Relaxed crystal structures

Rb2TcBr4Cl2 (I4/mmm), relaxed in r2SCAN+rVV10:
{"group": "I4/mmm", "cell": {"a": 7.281, "c": 10.128}, "sites": [["Rb", "4d", 0, 0.5, 0.25], ["Tc", "2a", 0, 0, 0], ["Br", "8h", 0.2447, 0.2447, 0], ["Cl", "4e", 0, 0, 0.2331]]}

K2TcBr4Cl2 (I4/mmm), relaxed in r2SCAN+rVV10:
{"group": "I4/mmm", "cell": {"a": 7.249, "c": 9.828}, "sites": [["K", "4d", 0, 0.5, 0.25], ["Tc", "2a", 0, 0, 0], ["Br", "8h", 0.2455, 0.2455, 0], ["Cl", "4e", 0, 0, 0.2391]]}

K2GeBr4Cl2 (I4/mmm), relaxed in r2SCAN+rVV10:
{"group": "I4/mmm", "cell": {"a": 7.224, "c": 9.785}, "sites": [["K", "4d", 0, 0.5, 0.25], ["Ge", "2a", 0, 0, 0], ["Br", "8h", 0.2428, 0.2428, 0], ["Cl", "4e", 0, 0, 0.2354]]}

Rb2TcI4Br2 (I4/mmm), relaxed in r2SCAN+rVV10:
{"group": "I4/mmm", "cell": {"a": 7.909, "c": 10.614}, "sites": [["Rb", "4d", 0, 0.5, 0.25], ["Tc", "2a", 0, 0, 0], ["I", "8h", 0.2452, 0.2452, 0], ["Br", "4e", 0, 0, 0.2367]]}
